Relaxed point defects in Au3Ag2SeS4 (C2/m)

Each is one defect in a periodic cell, named by the atoms that it adds and removes. Nearby atoms may have rearranged, and its site needn't be the most stable one. Unless it was free, the lattice is the bulk crystal's, which may come from another functional.

One Ag vacancy (Ag11Au18S24Se6), relaxed in r2SCAN:
59
Lattice="2.0259 8.8781 6.0783 0 17.7563 0 -6.2027 17.7563 18.3122" pbc="T T T"
Au 0 -0.001 0
Ag 0 3.518 0
Ag 0 10.731 0
Ag 0 14.202 0
Au -1.025 15.907 3.036
S -0.364 7.105 4.417
S -0.331 10.651 4.426
S -0.267 14.149 4.441
Se -0.202 17.757 4.492
S -0.304 21.357 4.451
Ag -2.065 10.734 6.096
Ag -1.974 14.266 6.135
Au -2.027 17.749 6.093
Ag -2.058 21.289 6.098
S 0.226 12.462 7.679
S 0.223 15.98 7.711
S 0.232 19.541 7.692
S 0.235 23.045 7.685
Se 0.182 26.63 7.652
Au 0.944 14.23 9.097
Au 0.93 17.751 9.098
Au 0.969 21.287 9.108
Au 0.984 28.478 9.115
Au -3.101 8.886 9.156
Au -3.101 12.421 9.156
Au -3.101 15.917 9.156
Au -3.101 19.605 9.156
Au -3.101 23.101 9.156
S -2.402 14.17 10.607
Se -2.329 17.76 10.642
S -2.366 21.351 10.589
S -2.368 24.861 10.554
S -2.382 28.42 10.564
Ag -0.074 15.914 12.163
Ag -4.102 24.792 12.228
Ag -4.138 28.49 12.216
Se -1.848 26.638 13.749
S -1.809 15.983 13.836
S -1.795 19.542 13.826
S -1.775 23.048 13.784
S -1.811 30.23 13.802
Au -5.161 19.6 15.276
Au -5.12 23.108 15.294
Au -5.107 26.629 15.292
Au -5.146 30.165 15.283
Se -4.359 17.752 16.738
S -4.403 21.34 16.712
S -4.4 24.858 16.68
S -4.409 28.419 16.698
S -4.412 31.923 16.706
Ag -2.203 23.144 18.256
Au -2.15 26.628 18.298
Ag -2.119 30.167 18.292
S -3.91 23.027 19.95
Se -3.975 26.636 19.899
S -3.873 30.235 19.94
S -3.813 33.739 19.973
S -3.846 37.285 19.964
Au -3.152 24.786 21.354
